Relaxed structures: amorphous Ta48Ti38Al14 oxide

A learned potential made each cell by melting and quenching, and DFT then relaxed it at 0 K.

A cell of the glass, with its volume free (Al5O69Ta15Ti12), relaxed in r2SCAN+rVV10:
101
Lattice="10.8926 0 0 0 10.8926 0 0 0 10.8926" pbc="T T T"
Ta 4.223 10.583 0.003
Ti 7.587 9.028 0.247
O 10.597 4.121 0.641
O 1.738 6.823 0.641
O 3.878 8.803 0.598
O 4.838 5.992 0.923
O 6.687 7.436 0.941
Ta 0.031 8.041 0.936
Al 0.266 2.532 1.1
Ta 6.895 5.389 1.142
O 9.086 8.473 1.102
O 6.116 9.85 1.104
O 4.594 0.941 1.322
O 7.514 3.509 1.415
Ta 2.964 5.581 1.564
Ti 5.003 7.842 1.672
O 8.53 5.962 1.8
O 1.832 2.403 1.86
O 7.794 0.679 2.255
O 10.038 2.141 2.373
O 3.917 4.002 2.442
Ti 6.035 0.463 2.489
O 0.71 8.535 2.613
O 3.445 6.993 2.745
Ta 8.291 2.45 2.842
O 1.651 4.886 2.803
O 6.22 5.299 2.989
O 6.118 2.307 3.166
Ta 2.303 3.195 3.474
O 5.238 8.259 3.493
Ti 5.358 3.817 3.657
Ti 8.652 6.161 3.654
O 8.542 4.236 3.82
O 10.341 6.467 3.753
O 7.798 7.836 3.91
O 5.823 10.523 4.041
Al 0.49 7.805 4.188
O 1.395 1.774 4.4
O 3.933 2.813 4.633
Ti 3.869 7.476 4.69
O 8.143 2.114 4.811
O 1.95 7.084 4.916
Ta 6.665 8.943 4.873
O 8.103 10.235 5.194
O 1.562 4.033 5.388
O 6.124 4.179 5.389
O 10.413 8.699 5.354
O 3.862 5.762 5.575
O 8.462 5.768 5.697
O 3.366 9.014 5.661
Ta 8.146 3.748 5.754
O 5.546 7.589 5.79
O 10.474 0.634 5.938
Ta 0.526 2.301 6.016
Al 4.48 2.204 6.218
Ti 1.927 5.625 6.23
O 9.919 3.396 6.388
Ta 9.488 10.021 6.39
O 3.636 0.75 6.603
Al 5.141 5.04 6.599
O 0.253 6.185 6.634
O 6.08 1.625 6.719
O 7.823 8.209 6.695
O 5.84 9.802 6.901
Ta 9.425 6.918 6.989
O 4.296 3.613 7.272
Ta 3.684 9.909 7.264
O 1.329 1.992 7.602
O 7.405 3.775 7.567
O 8.354 0.137 7.824
O 10.056 8.675 7.845
Ti 6.458 0.468 7.938
O 5.84 6.036 7.857
Ta 6.121 7.884 7.854
O 2.563 5.331 8.045
O 2.044 10.167 8.233
O 4.342 8.329 8.289
O 9.002 6.045 8.448
O 10.698 0.081 8.635
O 1.451 7.639 8.753
Al 0.588 9.207 8.811
O 0.259 4.657 9.028
Ti 3.655 3.855 9.098
O 4.874 10.851 9.088
Ti 1.49 1.04 9.302
Ti 7.094 3.453 9.286
O 7.091 1.536 9.391
O 7.029 8.558 9.409
Ta 9.177 0.996 9.497
O 2.831 2.366 9.482
O 9.02 2.971 9.612
Ta 1.409 6.031 9.634
O 5.323 3.706 9.792
Ti 9.709 4.788 10.162
O 7.632 5.028 10.264
O 0.09 1.561 10.5
O 10.479 6.562 10.538
O 2.467 0.137 10.624
O 2.809 4.874 10.552
O 0.457 9.289 10.594
O 8.568 10.655 10.671

A cell of the glass, with its volume free (Al4O70Ta16Ti12), relaxed in r2SCAN+rVV10:
102
Lattice="10.9155 0 0 0 10.9155 0 0 0 10.9155" pbc="T T T"
O 0.293 4.45 0.046
O 9.368 0.742 0.203
O 1.853 6.729 0.19
O 8.15 6.797 0.349
Ta 1.332 8.589 0.417
Ta 5.096 8.797 0.368
O 6.289 4.553 0.606
O 6.819 1.547 0.773
O 0.712 10.603 0.905
O 4.773 10.621 0.985
Ta 1.942 5.07 1.069
O 10.621 8.05 1.129
O 3.945 5.122 1.248
Ta 8.704 8.541 1.416
Ta 9.957 3.885 1.533
Ti 7.306 5.712 1.516
O 6.807 9.032 1.491
O 4.533 7.559 1.598
O 10.304 2.21 2.12
Ti 10.493 0.355 2.227
Ta 5.707 0.76 2.18
O 8.333 4.427 2.241
O 0.255 5.295 2.231
O 2.162 8.794 2.159
O 4.5 2.189 2.331
O 2.076 3.604 2.673
O 9.242 9.922 2.694
O 8.663 7.012 2.81
O 2.451 6.056 2.872
Ti 4.44 6.182 2.908
O 6.327 6.249 3.07
O 7.274 0.573 3.37
O 0.546 0.447 3.652
Ti 3.468 2.957 3.707
O 4.914 10.68 3.769
O 4.669 4.503 3.926
Ta 2.286 8.04 3.866
Ta 1.024 5.065 4.119
O 10.275 4.09 4.166
Ti 7.804 6.584 4.313
O 4.015 7.37 4.279
O 0.827 6.979 4.45
Ti 7.836 10.277 4.595
O 2.988 1.37 4.783
O 5.37 2.315 4.891
O 7.586 4.602 4.88
O 2.156 9.54 4.873
Al 1.603 0.265 5.018
O 7.823 8.356 4.963
O 2.39 3.971 5.051
Al 5.966 3.959 5.085
Ta 4.82 0.57 5.464
O 9.087 0.096 5.591
O 9.059 6.217 5.745
Ta 9.438 4.216 5.957
O 6.496 10.47 5.963
O 0.527 5.133 6.097
O 8.474 2.592 6.302
O 0.051 2.677 6.374
O 0.652 0.153 6.5
O 6.463 6.729 6.524
O 3.821 10.489 6.739
O 5.52 4.275 6.777
Ta 9.848 1.304 6.928
Ti 2.025 4.344 6.862
O 3.202 5.712 6.911
O 10.046 8.427 6.933
Ta 8.302 7.616 6.994
O 5.629 1.301 7.347
O 3.271 2.872 7.556
Ta 4.919 6.218 7.558
O 1.981 8.753 7.642
Ti 0.363 9.488 7.65
O 9.678 4.565 7.879
Al 6.5 10.539 7.899
O 4.375 7.908 7.964
O 7.433 8.983 8.018
Ti 5.36 2.9 8.055
O 10.119 10.84 8.388
O 1.277 3.85 8.55
Ta 3.484 9.676 8.48
O 8.42 6.703 8.581
O 9.459 2.194 8.711
O 7.567 0.531 8.941
O 2.608 0.464 9.026
O 5.232 10.113 9.099
O 6.794 3.105 9.162
O 4.831 5.194 9.2
Ta 2.519 2.364 9.271
Ti 10.405 3.696 9.27
Al 7.756 7.883 9.704
O 0.583 9.342 9.688
O 4.451 2.474 9.782
O 0.715 1.925 10.001
Ti 10.785 0.276 10.145
Ta 7.897 1.858 10.149
O 6.053 7.738 10.099
O 3.239 8.943 10.4
O 8.719 9.099 10.542
Ti 4.723 4.173 10.72
O 9.039 3.479 10.758
O 2.709 3.705 10.761

A cell of the glass, with its volume free (Al5O69Ta15Ti12), relaxed in r2SCAN+rVV10:
101
Lattice="11.0225 0 0 0 11.0225 0 0 0 11.0225" pbc="T T T"
O 8.327 9.976 0.511
O 3.003 0.116 0.556
Ta 1.07 4.022 0.564
O 5.037 8.664 0.56
O 5.803 0.23 0.801
O 5.001 5.643 0.776
O 2.891 4.19 0.993
Ti 4.072 7.195 0.976
Ti 8.863 8.329 1.065
Ti 10.584 1.279 1.213
O 8.902 1.893 1.344
O 6.344 3.221 1.59
O 2.14 7.292 1.553
Al 4.324 0.513 1.662
O 10.768 8.011 1.742
Ta 4.664 4.053 1.775
O 0.929 2.412 1.904
O 0.522 5.214 1.944
O 7.715 7.22 2.088
O 3.864 2.168 2.219
O 10.896 0.026 2.467
Ti 7.772 2.583 2.543
O 4.805 7.263 2.768
O 8.763 9.325 2.934
Ta 0.743 6.846 2.968
O 7.529 0.893 3.211
Ti 2.218 2.134 3.208
O 4.296 10.87 3.281
O 8.757 3.875 3.374
O 4.44 4.597 3.499
Ta 6.532 7.355 3.551
Ti 10.353 9.767 3.635
O 6.771 5.369 3.99
O 10.344 6.108 3.987
O 6.31 9.202 4.066
O 1.945 3.528 4.189
O 2.179 6.364 4.192
O 0.621 8.482 4.259
Ti 7.716 10.542 4.261
O 1.858 0.853 4.395
Ta 8.731 5.381 4.598
O 6.238 3.02 4.699
O 3.303 8.812 4.692
O 8.039 7.161 4.93
Ti 4.611 10.173 4.865
O 9.428 10.483 4.975
Al 2.017 4.874 5.231
Al 3.52 7.08 5.245
O 6.242 0.27 5.325
Ta 5.39 4.702 5.329
O 5.288 6.955 5.301
Al 1.752 8.831 5.622
O 8.378 1.662 5.843
O 3.609 5.25 5.853
O 0.045 1.96 6.104
O 9.159 4.428 6.127
O 3.626 0.104 6.267
Ta 1.685 0.918 6.33
Ta 6.528 1.919 6.287
O 0.796 5.324 6.351
O 1.055 10.175 6.399
O 2.549 7.641 6.691
O 5.293 9.264 6.71
O 5.164 3.382 6.848
O 6.449 5.489 6.85
O 2.643 2.507 6.965
Ta 9.551 2.676 6.956
Ti 5.943 7.572 7.111
O 7.564 3.054 7.745
O 5.817 1.003 7.769
O 7.612 7.824 7.937
Ti 4.669 10.659 7.979
Ta 0.642 5.489 8.186
O 4.694 7.146 8.242
O 10.899 3.626 8.271
Ti 6.375 4.287 8.342
O 9.855 6.12 8.317
O 1.19 0.79 8.393
O 2.501 4.773 8.44
O 9.567 1.514 8.482
Al 2.99 7.739 8.521
Ta 3.295 3.066 8.672
O 1.184 7.301 8.79
O 3.124 9.566 8.806
O 3.635 0.995 9.063
O 5.954 9.953 9.204
Ta 8.419 6.883 9.31
Ti 0.03 2.021 9.368
O 4.96 3.658 9.39
O 7.412 5.309 9.476
Ta 2.162 10.907 9.932
O 1.923 2.799 10.022
O 0.739 5.46 10.365
O 2.986 7.263 10.351
O 1.189 9.286 10.526
O 9.912 7.51 10.564
O 0.352 0.603 10.7
O 7.459 7.891 10.699
O 10.574 2.995 10.92
Ta 1.013 7.502 10.859
Ta 6.453 9.737 10.941

A cell of the glass, with its volume free (Al4O70Ta16Ti12), relaxed in r2SCAN+rVV10:
102
Lattice="11.1004 0 0 0 11.1004 0 0 0 11.1004" pbc="T T T"
O 6.25 2.2 0.152
O 10.171 5.822 0.213
O 3.197 0.673 0.343
O 2.43 9.3 0.561
O 3.068 5.554 0.788
Ti 2.702 7.505 0.948
O 7.059 0.135 1.009
Ti 8.384 9.699 1.148
O 7.832 4.944 1.164
O 9.761 8.429 1.154
O 0.056 3.23 1.261
O 6.975 8.333 1.256
Ta 9.725 4.414 1.407
O 4.521 8.05 1.513
Ta 10.38 1.381 1.61
O 8.683 2.588 1.566
O 3.658 2.699 1.596
Ti 4.187 4.512 1.841
O 1.12 0.777 1.859
Ti 6.811 1.76 2.043
O 5.61 5.816 2.127
O 9.424 10.882 2.092
Ti 2.849 1.05 2.309
O 6.086 3.477 2.291
O 1.874 7.659 2.626
O 5.286 0.907 2.816
Ta 5.786 7.796 2.99
Ta 7.269 5.014 3.128
O 9.371 5.005 3.111
O 2.995 10.485 3.16
O 3.297 4.788 3.403
O 10.308 1.998 3.595
O 7.377 6.857 3.573
O 7.592 1.055 3.747
O 6.023 9.52 3.695
Ta 1.81 9.165 3.768
O 2.613 1.914 4.031
Ti 6.103 0.182 4.3
O 4.57 7.171 4.279
O 0.122 9.747 4.346
O 7.746 3.536 4.413
O 5.868 4.902 4.576
Ti 4.074 5.455 4.835
Ta 9.117 2.23 4.954
O 5.206 1.46 5.438
O 2.466 8.691 5.376
Ta 3.308 1.941 5.717
Ti 6.167 3.371 5.739
O 9.399 0.465 5.782
O 4.227 3.673 5.882
O 2.688 5.834 6.002
O 6.997 10.288 6.036
Ti 10.442 9.967 6.064
O 9.926 3.397 6.162
O 3.09 0.198 6.389
O 7.526 1.993 6.398
O 9.541 8.443 6.405
O 6.632 7.057 6.72
O 4.471 8.956 6.993
O 0.827 10.071 6.993
O 2.009 2.66 7.056
O 6.537 4.348 7.072
Ti 2.63 9.641 7.102
O 11.007 5.951 7.159
Ta 6.234 8.836 7.192
Ta 7.972 0.422 7.381
Al 9.903 4.474 7.524
Ta 1.772 6.191 7.537
Al 9.656 7.138 7.522
O 8.655 5.706 7.789
O 2.011 7.903 7.946
O 9.609 10.758 8.049
Ta 6.59 5.853 8.399
O 6.709 10.4 8.407
O 4.766 5.569 8.534
Ta 1.358 2.758 8.8
O 10.807 3.643 8.773
O 2.951 10.09 8.945
O 2.202 5.111 9.003
O 6.46 7.918 8.956
O 7.831 1.319 9.088
O 9.852 7.72 9.135
O 1.082 0.999 9.304
O 7.333 4.145 9.402
O 4.938 1.149 9.521
Al 9.973 10.791 9.777
O 2.757 2.956 10.018
Al 3.686 5.465 10.037
Ta 6.554 0.352 10.197
O 3.969 7.259 10.339
O 0.21 9.709 10.274
Ta 2 10.581 10.392
O 6.492 6.154 10.463
O 5.519 9.803 10.544
O 8.469 10.064 10.469
Ti 4.196 2.22 10.833
O 4.766 4.192 10.845
O 1.309 7.189 10.844
Ta 10.624 7.63 10.807
O 10.174 1.032 10.893
Ta 5.673 7.98 10.856
Ti 6.66 4.233 10.973

A cell of the glass, with its volume free (Al5O69Ta15Ti12), relaxed in r2SCAN+rVV10:
101
Lattice="10.7543 0 0 0 10.7543 0 0 0 10.7543" pbc="T T T"
O 7.568 2.234 0.334
Al 1.024 1.056 0.505
O 10.625 2.363 0.538
Ti 3.397 2.745 0.591
O 5.277 3.462 0.553
Ti 0.113 4.076 0.724
Ta 10.168 9.065 0.708
Ta 1.874 6.848 0.817
Ta 5.927 1.323 0.941
O 5.966 7.676 1.117
Ta 7.367 3.893 1.236
O 3.561 7.771 1.237
O 6.527 10.421 1.55
O 2.026 3.313 1.623
O 4.159 1.466 1.65
O 9.129 4.394 1.795
O 8.946 7.424 1.795
O 1.03 8.421 1.775
Ta 7.373 8.719 1.785
O 0.564 5.686 1.908
Ti 4.769 6.29 1.938
O 1.519 0.362 2.03
O 3.004 5.701 2.176
O 6.312 5.134 2.407
O 9.315 9.903 2.365
O 6.557 2.342 2.572
Ti 9.771 6.191 2.838
Ta 1.853 9.845 3.335
Ti 2.044 4.403 3.375
O 7.037 8.457 3.537
O 0.26 3.765 3.68
O 5.089 6.687 3.721
O 3.044 8.469 3.681
O 8.956 1.735 3.903
O 3.458 3.645 4.099
O 8.716 5.507 4.123
O 0.087 6.995 4.139
Ti 9.316 10.625 4.239
Ta 6.932 1.795 4.437
Ti 9.401 3.613 4.425
O 7.378 3.695 4.45
Ti 6.598 5.452 4.369
O 0.328 9.659 4.366
O 2.691 0.15 4.699
Al 4.254 7.844 4.735
O 7.453 10.657 4.685
O 5.131 1.35 4.751
O 1.947 5.295 5.03
O 8.964 8.918 5.214
Al 7.114 8.806 5.347
O 5.187 9.245 5.348
Ti 4.225 0.099 5.61
O 5.397 4.748 5.557
O 6.985 6.837 5.565
Ta 10.57 7.974 5.671
Ta 3.522 4.647 5.887
O 9.977 0.529 5.97
O 3.672 6.878 6.041
O 9.539 3.477 6.177
O 7.288 2.068 6.332
O 1.418 8.323 6.67
O 3.262 2.986 6.782
O 9.683 6.908 6.892
O 7.239 8.57 7.161
O 4.192 0.441 7.422
Ti 7.335 6.698 7.442
Ta 8.182 3.133 7.588
Ti 2.709 7.336 7.606
Ta 10.284 0.486 7.765
O 3.28 5.422 7.813
O 1.391 0.672 7.881
O 8.425 5.066 7.877
O 0.975 6.12 8.231
O 4.023 8.501 8.215
O 9.575 9.621 8.232
Ti 2.501 2.122 8.292
O 5.874 6.039 8.304
O 1.234 3.302 8.442
O 9.279 1.931 8.525
O 6.451 3.348 8.452
O 7.024 10.739 8.546
Al 7.876 9.133 8.837
Al 2.066 4.789 8.931
Ta 9.941 6.244 8.881
Ta 5.227 10.426 8.868
O 8.359 7.338 9.015
O 3.614 3.618 9.479
Ta 5.423 4.554 9.492
O 6.146 8.675 9.467
O 2.582 7.359 9.785
O 5.201 1.255 9.914
O 9.943 4.736 9.997
Ta 4.493 7.962 10.183
O 2.394 1.564 10.266
O 10.705 7.434 10.413
O 7.12 4.941 10.492
O 4.163 9.786 10.476
O 0.181 10.453 10.516
O 1.66 5.106 10.616
O 4.645 5.942 10.685
O 8.414 9.21 10.719

A cell of the glass, with its volume free (Al4O67Ta14Ti13), relaxed in r2SCAN+rVV10:
98
Lattice="10.726 0 0 0 10.726 0 0 0 10.726" pbc="T T T"
O 4.207 9.33 0.049
O 7.207 8.931 0.086
O 6.787 4.673 0.201
Ti 2.292 3.661 0.43
O 8.159 2.269 0.454
O 5.578 7.005 0.675
O 9.873 8.978 1.095
O 9.325 4.509 1.318
O 2.653 6.52 1.399
O 10.622 1.468 1.515
O 3.401 2.642 1.562
Ti 6.43 5.76 1.628
Al 3.461 9.605 1.609
O 7.952 6.924 1.729
O 1.73 9.337 1.798
O 7.578 0.072 1.92
O 1.126 3.953 1.868
Ta 8.061 9.04 1.908
Al 7.55 1.791 2.004
O 6.023 2.578 2.208
O 0.004 6.906 2.391
O 4.293 0.168 2.472
Ta 10.541 2.937 2.788
O 4.891 5.75 2.782
O 4.17 8.468 2.831
Ta 9.258 5.954 2.889
Ta 4.425 2.06 2.971
Ti 3.283 6.885 2.994
Ti 0.576 8.665 3.003
O 8.634 2.394 3.24
O 7.215 5.027 3.348
O 6.888 8.695 3.437
O 9.383 9.03 3.398
O 9.781 4.421 3.957
O 1.746 7.486 4.046
O 3.85 3.792 4.057
Ti 5.172 9.756 4.073
O 0.777 2.352 4.229
O 5.907 0.796 4.27
O 0.942 10.028 4.376
O 3.19 1.488 4.477
O 8.857 6.884 4.45
Ta 5.393 5.085 4.579
O 6.242 3.371 4.848
Ti 8.051 3.664 4.757
O 3.713 6.298 4.937
Ti 2.29 3.219 5.041
Ta 8.149 8.615 5.072
O 8.52 10.532 5.108
O 1.436 4.891 5.18
O 6.293 6.704 5.245
O 3.973 9.909 5.291
O 6.439 9.477 5.729
Ti 7.03 0.534 5.773
O 8.319 2.216 5.939
Ta 2.046 6.501 5.914
O 9.984 8.729 6.097
Ti 3.638 0.937 6.195
O 8.029 4.84 6.215
Ta 0.826 9.948 6.187
O 2.87 2.698 6.607
O 5.261 4.946 6.649
O 1.724 8.31 6.614
O 5.374 1.249 6.95
Ti 6.901 6.074 6.858
O 8.027 7.575 6.891
O 2.291 0.143 7.037
O 10.437 0.612 7.148
O 10.489 3.496 7.084
O 0.199 6.284 7.264
O 2.863 5.625 7.426
Al 9.718 7.561 7.396
Ta 9.365 2.087 7.566
O 7.746 0.531 7.706
Ti 0.05 4.818 8.434
Ti 6.103 2.068 8.468
O 7.694 3.008 8.545
Ta 4.42 5.206 8.474
O 6.016 6.304 8.636
O 6.215 9.1 8.555
O 4.939 3.365 8.782
O 9.588 8.54 8.826
O 9.188 5.275 9.117
O 3.749 7.069 9.323
O 10.012 2.762 9.429
Ta 7.528 10.283 9.386
O 9.303 0.122 9.947
O 6.271 0.849 9.867
O 1.166 5.032 9.883
Ta 5.283 8.099 9.903
O 1.111 10.584 9.974
O 1.241 7.695 10.071
O 1.693 2.339 10.204
O 3.531 4.83 10.24
Ta 0.056 9.058 10.191
Ta 8.452 3.929 10.441
Al 2.372 6.377 10.358
Ti 0.125 1.35 10.461
